Relaxed crystal structures

HfNiGa2 (I4mm), relaxed in r2SCAN:
{"group": "I4mm", "cell": {"a": 12.201, "c": 8.04}, "sites": [["Hf", "2a", 0, 0, 0], ["Hf", "2a", 0, 0, 0.4375], ["Hf", "8c", 0.203, 0.203, 0.567], ["Hf", "8d", 0.2865, 0, 0.0591], ["Ni", "4b", 0, 0.5, 0.3319], ["Ni", "8c", 0.1624, 0.1624, 0.9043], ["Ni", "8d", 0.2167, 0, 0.4154], ["Ga", "8c", 0.1334, 0.1334, 0.2194], ["Ga", "8d", 0.158, 0, 0.7266], ["Ga", "8d", 0.3824, 0, 0.5791], ["Ga", "16e", 0.1416, 0.3518, 0.3153]]}

HfMo2Ga4 (I4/mmm), relaxed in r2SCAN:
{"group": "I4/mmm", "cell": {"a": 6.474, "c": 5.325}, "sites": [["Hf", "2a", 0, 0, 0], ["Mo", "4d", 0, 0.5, 0.25], ["Ga", "8h", 0.3045, 0.3045, 0]]}

HfVMoGa4 (I-4m2), relaxed in r2SCAN:
{"group": "I-4m2", "cell": {"a": 6.447, "c": 5.234}, "sites": [["Hf", "2a", 0, 0, 0], ["V", "2c", 0, 0.5, 0.25], ["Mo", "2d", 0, 0.5, 0.75], ["Ga", "8g", 0.3042, 0.3042, 0]]}

HfCr2Ga4 (I4/mmm), relaxed in r2SCAN:
{"group": "I4/mmm", "cell": {"a": 6.484, "c": 5.185}, "sites": [["Hf", "2a", 0, 0, 0], ["Cr", "4d", 0, 0.5, 0.25], ["Ga", "8h", 0.3044, 0.3044, 0]]}

MgMo2Ga4 (I4/mmm), relaxed in r2SCAN:
{"group": "I4/mmm", "cell": {"a": 6.496, "c": 5.368}, "sites": [["Mg", "2a", 0, 0, 0], ["Mo", "4d", 0, 0.5, 0.25], ["Ga", "8h", 0.3012, 0.3012, 0]]}

HfVCrGa4 (I-4m2), relaxed in r2SCAN:
{"group": "I-4m2", "cell": {"a": 6.463, "c": 5.172}, "sites": [["Hf", "2a", 0, 0, 0], ["V", "2c", 0, 0.5, 0.25], ["Cr", "2d", 0, 0.5, 0.75], ["Ga", "8g", 0.3032, 0.3032, 0]]}

HfVCrGa4 (P4/nmm), relaxed in r2SCAN:
{"group": "P4/nmm", "origin": 2, "cell": {"a": 6.45, "c": 5.183}, "sites": [["Hf", "2c", 0.25, 0.25, 0.2411], ["V", "2a", 0.75, 0.25, 0], ["Cr", "2b", 0.75, 0.25, 0.5], ["Ga", "8j", 0.5537, 0.5537, 0.2521]]}

HfCoGa5 (P4/mmm), relaxed in BEEF-vdW:
{"group": "P4/mmm", "cell": {"a": 4.169, "c": 6.62}, "sites": [["Hf", "1a", 0, 0, 0], ["Co", "1b", 0, 0, 0.5], ["Ga", "1c", 0.5, 0.5, 0], ["Ga", "4i", 0, 0.5, 0.302]]}

HfCoGa5 (I4/mmm), relaxed in r2SCAN:
{"group": "I4/mmm", "cell": {"a": 4.008, "c": 27.483}, "sites": [["Hf", "4e", 0, 0, 0.0738], ["Co", "4e", 0, 0, 0.1937], ["Ga", "4e", 0, 0, 0.4229], ["Ga", "4c", 0, 0.5, 0], ["Ga", "8g", 0, 0.5, 0.1513], ["Ga", "4d", 0, 0.5, 0.25]]}

HfCoGa5 (P4/nmm), relaxed in r2SCAN:
{"group": "P4/nmm", "origin": 2, "cell": {"a": 6.802, "c": 4.679}, "sites": [["Hf", "2c", 0.25, 0.25, 0.2507], ["Co", "2a", 0.75, 0.25, 0], ["Ga", "2b", 0.75, 0.25, 0.5], ["Ga", "8j", 0.5548, 0.5548, 0.2446]]}
